Relaxed structures: I-42d AgInSe2(101) on Pm-3m TlCl(110)

3 cells of AgInSe2(101) on 6 of TlCl(110), with [1-3-1] along [2-21]; the film is strained by +1.2% and −1.0% in the plane and −0.2% along its normal. The learned potential PET-MAD placed the film on the substrate, for up to three pairs of terminations. DFT then relaxed up to 6 Å on each side of the interface, with the rest of the substrate held and the rest of the film rigid, and the same atoms of each slab alone.

The strained slab of I-42d AgInSe2(101) alone (30 Ag, 30 In and 60 Se atoms), relaxed in r2SCAN+rVV10:
120
Lattice="3.7962 10.7372 0 -11.3886 0 0 0 0 40.32" pbc="T T F"
Se -0.303 2.618 7.201
Se -6.63 6.198 7.201
Se -1.567 9.778 7.201
Se -4.396 2.726 8.126
Se 0.665 6.304 8.127
Se -5.663 9.883 8.126
In -9.773 1.651 8.488
In -4.711 5.23 8.487
In 0.351 8.809 8.489
In -2.045 2.122 9.011
In -8.372 5.699 9.011
In -3.312 9.279 9.012
Se -8.248 3.184 9.838
Se -3.188 6.764 9.838
Se 1.875 10.344 9.838
Ag -5.716 2.361 10.357
Ag -0.66 5.94 10.356
Ag -6.985 9.519 10.355
Se -1.142 3.435 11.098
Se -7.47 7.014 11.097
Se -2.408 10.594 11.097
Ag -10.055 2.752 11.723
Ag -4.995 6.331 11.724
Ag 0.068 9.91 11.723
Se -10.158 0.202 12.488
Se -5.096 3.781 12.488
Se -0.035 7.36 12.488
In -2.683 3.066 13.139
In -9.01 6.645 13.139
In -3.948 10.224 13.139
Se -2.768 0.557 13.813
Se -9.095 4.136 13.813
Se -4.033 7.715 13.813
In -6.703 3.378 14.492
In -1.642 6.957 14.492
In 3.42 10.536 14.492
Se -6.831 0.863 15.146
Se -1.769 4.442 15.146
Se -8.096 8.021 15.146
Ag -4.393 0.123 15.848
Ag 0.669 3.703 15.848
Ag -5.658 7.282 15.848
Se -10.882 1.157 16.527
Se -5.821 4.736 16.527
Se -0.759 8.315 16.527
Ag -8.431 0.455 17.206
Ag -3.369 4.035 17.206
Ag 1.692 7.614 17.206
Se -3.479 1.494 17.911
Se 1.583 5.073 17.911
Se -4.745 8.652 17.911
In -1.066 0.779 18.562
In -7.393 4.358 18.562
In -2.331 7.937 18.562
Se -7.478 1.849 19.236
Se -2.416 5.428 19.236
Se 2.646 9.007 19.236
In -5.086 1.091 19.916
In -0.024 4.67 19.916
In -6.351 8.249 19.916
Se -0.152 2.155 20.569
Se -6.479 5.734 20.569
Se -1.417 9.313 20.569
Ag -9.102 1.415 21.271
Ag -4.041 4.995 21.271
Ag 1.021 8.573 21.271
Se -4.203 2.448 21.95
Se 0.858 6.028 21.95
Se -5.469 9.607 21.95
Ag -1.752 1.747 22.629
Ag -8.079 5.326 22.629
Ag -3.017 8.905 22.629
Se -8.189 2.786 23.334
Se -3.127 6.365 23.334
Se 1.934 9.944 23.334
In -5.775 2.071 23.985
In -0.714 5.65 23.985
In -7.041 9.229 23.985
Se -0.799 3.141 24.658
Se -7.126 6.72 24.658
Se -2.064 10.299 24.658
In -9.796 2.383 25.338
In -4.734 5.962 25.338
In 0.328 9.541 25.338
Se -4.862 3.447 25.992
Se 0.2 7.026 25.992
Se -6.127 10.605 25.992
Ag -2.424 2.707 26.694
Ag -8.751 6.286 26.694
Ag -3.689 9.865 26.694
Se -2.586 0.161 27.373
Se -8.913 3.74 27.373
Se -3.852 7.319 27.373
Ag -6.462 3.039 28.052
Ag -1.4 6.618 28.052
Ag -7.727 10.197 28.052
Se -6.584 0.497 28.76
Se -1.523 4.076 28.76
Se -7.85 7.655 28.76
In 0.889 3.395 29.398
In -5.438 6.975 29.398
In -0.377 10.554 29.398
Se -10.499 0.862 30.036
Se -5.438 4.441 30.036
Se -0.376 8.021 30.036
In -8.108 0.152 30.863
In -3.047 3.731 30.863
In 2.015 7.31 30.863
Se -3.038 1.131 31.353
Se -9.364 4.71 31.353
Se -4.303 8.289 31.353
Ag -7.032 3.305 31.686
Ag -1.97 6.885 31.686
Ag 3.092 10.464 31.686
Ag -5.279 1.136 32.427
Ag -0.217 4.715 32.427
Ag -6.544 8.294 32.427
Se -7.647 1.272 33.119
Se -2.585 4.851 33.119
Se 2.477 8.43 33.119

The interface (30 Ag, 42 Cl, 30 In, 60 Se and 42 Tl atoms), relaxed in r2SCAN+rVV10:
204
Lattice="3.7962 10.7372 0 -11.3886 0 0 0 0 60.48" pbc="T T F"
Tl -7.603 5.367 7.931
Tl -3.807 5.367 7.931
Tl -0.011 5.367 7.931
Tl -3.807 10.735 7.931
Tl -0.011 10.735 7.931
Tl 3.785 10.735 7.931
Cl -9.5 2.689 7.999
Cl -5.704 2.689 7.999
Cl -1.908 2.689 7.999
Cl -5.704 8.058 7.999
Cl -1.908 8.058 7.999
Cl 1.888 8.058 7.999
Cl -9.493 0 10.558
Cl -5.697 0 10.558
Cl -1.9 0 10.558
Tl -7.589 2.684 10.614
Tl -3.793 2.684 10.614
Tl 0.003 2.684 10.614
Cl -5.697 5.369 10.558
Cl -1.9 5.369 10.558
Cl 1.896 5.369 10.558
Tl -7.589 8.053 10.614
Tl -3.793 8.053 10.614
Tl 0.003 8.053 10.614
Tl -7.592 0 13.365
Tl -3.796 0 13.365
Tl 0 0 13.365
Cl -9.491 2.684 13.365
Cl -5.694 2.684 13.365
Cl -1.898 2.684 13.365
Tl -7.592 5.369 13.365
Tl -3.796 5.369 13.365
Tl 0 5.369 13.365
Cl -5.694 8.053 13.365
Cl -1.898 8.053 13.365
Cl 1.898 8.053 13.365
Cl -9.491 0 16.049
Cl -5.694 0 16.049
Cl -1.898 0 16.049
Tl -7.592 2.684 16.049
Tl -3.796 2.684 16.049
Tl 0 2.684 16.049
Cl -5.694 5.369 16.049
Cl -1.898 5.369 16.049
Cl 1.898 5.369 16.049
Tl -7.592 8.053 16.049
Tl -3.796 8.053 16.049
Tl 0 8.053 16.049
Tl -7.592 0 18.733
Tl -3.796 0 18.733
Tl 0 0 18.733
Cl -9.491 2.684 18.733
Cl -5.694 2.684 18.733
Cl -1.898 2.684 18.733
Tl -7.592 5.369 18.733
Tl -3.796 5.369 18.733
Tl 0 5.369 18.733
Cl -5.694 8.053 18.733
Cl -1.898 8.053 18.733
Cl 1.898 8.053 18.733
Tl -3.854 7.915 21.321
Cl -1.905 0.008 21.414
Tl 0.032 2.635 21.403
Tl -3.765 2.709 21.418
Cl -1.807 10.73 21.373
Cl -5.662 5.311 21.499
Cl -1.932 5.383 21.5
Tl -7.644 8.133 21.513
Tl -0.01 8.066 21.533
Cl -5.751 10.724 21.533
Tl -7.582 2.642 21.558
Cl -9.481 5.389 21.649
Tl -3.591 10.297 23.834
Cl -1.701 2.609 23.876
Cl -5.616 7.872 24.031
Tl -7.5 5.384 24.137
Tl -3.67 0.168 24.182
Cl -5.808 2.665 24.241
Tl 0.033 5.27 24.176
Tl -3.665 5.441 24.192
Cl -1.773 7.928 24.211
Cl 2.06 8.396 24.207
Cl -9.401 2.727 24.326
Tl -11.026 0.056 24.495
Ag -7.657 1.93 26.159
Se -3.205 2.396 26.761
Se 1.934 5.755 26.805
Se -4.426 10.142 26.775
Ag 2.612 8.21 26.858
Ag -2.438 4.698 27.203
Ag -2.272 9.505 27.907
Ag -1.01 2.213 28.046
Ag -7.302 5.902 28.18
Se -6.871 3.226 28.333
Se -1.799 6.835 28.315
Se 3.206 10.258 28.261
In -5.688 9.701 28.922
In -4.496 2.36 28.961
In 0.605 5.94 28.961
Se 0.499 3.426 29.705
Se -5.764 7.194 29.711
Se -0.757 10.576 29.683
In -8.461 2.671 30.287
In -3.416 6.245 30.305
In 1.646 9.797 30.31
Se -8.626 0.203 31.032
Se -3.575 3.747 30.984
Se 1.495 7.3 30.992
Ag -1.138 2.978 31.68
Ag -7.465 6.557 31.68
Ag -2.403 10.136 31.68
Se -1.3 0.432 32.36
Se -7.627 4.011 32.36
Se -2.566 7.59 32.36
Ag -5.176 3.31 33.038
Ag -0.114 6.889 33.038
Ag -6.441 10.468 33.038
Se -5.285 0.77 33.743
Se -0.224 4.349 33.743
Se -6.551 7.928 33.743
In -2.872 0.054 34.395
In -9.199 3.633 34.395
In -4.137 7.213 34.395
Se -9.284 1.125 35.068
Se -4.222 4.704 35.068
Se 0.839 8.283 35.068
In -6.892 0.367 35.748
In -1.831 3.946 35.748
In -8.158 7.525 35.748
Se -1.958 1.431 36.402
Se -8.285 5.01 36.402
Se -3.224 8.589 36.402
Ag -10.909 0.691 37.103
Ag -5.847 4.27 37.103
Ag -0.786 7.849 37.103
Se -6.01 1.724 37.782
Se -0.948 5.303 37.782
Se -7.275 8.882 37.782
Ag -3.558 1.023 38.461
Ag 1.503 4.602 38.461
Ag -4.824 8.181 38.461
Se -9.995 2.062 39.166
Se -4.934 5.641 39.166
Se 0.128 9.22 39.166
In -7.582 1.346 39.818
In -2.52 4.925 39.818
In 2.542 8.504 39.818
Se -2.605 2.416 40.491
Se -8.932 5.995 40.491
Se -3.87 9.575 40.491
In -0.213 1.659 41.171
In -6.54 5.238 41.171
In -1.479 8.817 41.171
Se -6.668 2.723 41.824
Se -1.606 6.302 41.824
Se 3.455 9.881 41.824
Ag -4.23 1.983 42.526
Ag 0.832 5.562 42.526
Ag -5.495 9.141 42.526
Se 0.669 3.016 43.205
Se -5.658 6.595 43.205
Se -0.596 10.174 43.205
Ag -8.268 2.315 43.884
Ag -3.206 5.894 43.884
Ag 1.855 9.473 43.884
Se -3.316 3.353 44.589
Se 1.745 6.933 44.589
Se -4.582 10.512 44.589
In -0.903 2.638 45.241
In -7.23 6.217 45.241
In -2.168 9.796 45.241
Se -0.988 0.129 45.914
Se -7.315 3.708 45.914
Se -2.253 7.287 45.914
In -4.923 2.95 46.594
In 0.138 6.529 46.594
In -6.189 10.109 46.594
Se -5.051 0.435 47.247
Se 0.011 4.014 47.247
Se -6.316 7.594 47.247
Ag -8.933 3.263 48.004
Ag -3.871 6.843 48.004
Ag 1.19 10.422 48.004
Se -9.124 0.703 48.64
Se -4.062 4.282 48.64
Se 0.999 7.861 48.64
Ag -6.596 0.325 49.381
Ag -1.534 3.904 49.381
Ag -7.861 7.483 49.381
Se -1.61 1.243 49.893
Se -7.937 4.822 49.893
Se -2.875 8.402 49.893
In -10.666 0.294 50.724
In -5.604 3.873 50.724
In -0.543 7.452 50.724
In -3.566 0.32 51.242
In -9.893 3.899 51.242
In -4.831 7.478 51.242
Se -5.817 1.456 51.608
Se -0.755 5.035 51.608
Se -7.082 8.614 51.608
Se -9.607 1.768 52.53
Se -4.545 5.347 52.53
Se 0.517 8.926 52.53

The strained slab of I-42d AgInSe2(101) alone (30 Ag, 30 In and 60 Se atoms), relaxed in r2SCAN+rVV10:
120
Lattice="3.7962 10.7372 0 -11.3886 0 0 0 0 40.32" pbc="T T F"
Se -3.167 2.431 7.208
Se 1.895 6.01 7.208
Se -4.432 9.589 7.208
Ag -7.542 1.121 7.884
Ag -2.481 4.7 7.884
Ag 2.581 8.279 7.884
Ag -1.035 2.3 8.622
Ag -7.362 5.879 8.622
Ag -2.3 9.458 8.622
Se -6.822 3.229 8.972
Se -1.76 6.808 8.973
Se 3.301 10.387 8.973
In -4.373 2.365 9.459
In 0.688 5.944 9.459
In -5.639 9.523 9.46
Se 0.556 3.447 10.268
Se -5.771 7.027 10.268
Se -0.709 10.606 10.268
In -8.448 2.609 10.924
In -3.386 6.188 10.924
In 1.676 9.767 10.924
Se -8.6 0.105 11.565
Se -3.539 3.684 11.565
Se 1.523 7.264 11.565
Ag -1.099 2.956 12.27
Ag -7.426 6.535 12.27
Ag -2.365 10.114 12.27
Se -1.262 0.41 12.949
Se -7.589 3.989 12.949
Se -2.527 7.568 12.949
Ag -5.137 3.288 13.628
Ag -0.076 6.867 13.628
Ag -6.403 10.446 13.628
Se -5.247 0.748 14.333
Se -0.186 4.327 14.333
Se -6.513 7.906 14.333
In -2.834 0.032 14.985
In -9.161 3.611 14.985
In -4.099 7.19 14.985
Se -9.246 1.103 15.658
Se -4.184 4.682 15.658
Se 0.877 8.261 15.658
In -6.854 0.345 16.338
In -1.793 3.924 16.338
In -8.12 7.503 16.338
Se -1.92 1.409 16.991
Se -8.247 4.988 16.991
Se -3.186 8.567 16.991
Ag -10.871 0.669 17.693
Ag -5.809 4.248 17.693
Ag -0.747 7.827 17.693
Se -5.972 1.702 18.372
Se -0.91 5.281 18.372
Se -7.237 8.86 18.372
Ag -3.52 1.001 19.051
Ag 1.542 4.58 19.051
Ag -4.785 8.159 19.051
Se -9.957 2.039 19.756
Se -4.895 5.619 19.756
Se 0.166 9.198 19.756
In -7.544 1.324 20.407
In -2.482 4.903 20.407
In 2.58 8.482 20.407
Se -2.567 2.394 21.081
Se -8.894 5.973 21.081
Se -3.832 9.553 21.081
In -0.175 1.636 21.761
In -6.502 5.215 21.761
In -1.441 8.795 21.761
Se -6.63 2.7 22.414
Se -1.568 6.28 22.414
Se -7.895 9.859 22.414
Ag -4.192 1.961 23.116
Ag 0.87 5.54 23.116
Ag -5.457 9.119 23.116
Se 0.707 2.994 23.795
Se -5.62 6.573 23.795
Se -0.558 10.152 23.795
Ag -8.23 2.293 24.474
Ag -3.168 5.872 24.474
Ag 1.893 9.451 24.474
Se -3.278 3.331 25.179
Se 1.784 6.91 25.179
Se -4.543 10.489 25.179
In -0.865 2.616 25.83
In -7.192 6.195 25.83
In -2.13 9.774 25.83
Se -0.95 0.107 26.504
Se -7.277 3.686 26.504
Se -2.215 7.265 26.504
In -4.885 2.928 27.183
In 0.177 6.507 27.183
In -6.15 10.086 27.183
Se -5.012 0.413 27.837
Se 0.049 3.992 27.837
Se -6.278 7.572 27.837
Ag -8.895 3.241 28.593
Ag -3.833 6.821 28.593
Ag 1.229 10.399 28.593
Se -9.086 0.681 29.229
Se -4.024 4.26 29.229
Se 1.037 7.839 29.229
Ag -6.558 0.303 29.971
Ag -1.496 3.882 29.971
Ag -7.823 7.461 29.971
Se -1.572 1.221 30.482
Se -7.899 4.8 30.482
Se -2.837 8.38 30.482
In -10.628 0.272 31.313
In -5.566 3.851 31.313
In -0.504 7.43 31.313
In -3.528 0.298 31.832
In -9.855 3.877 31.832
In -4.793 7.456 31.832
Se -5.778 1.433 32.198
Se -0.717 5.013 32.198
Se -7.044 8.592 32.198
Se -9.568 1.746 33.119
Se -4.507 5.325 33.119
Se 0.555 8.904 33.119
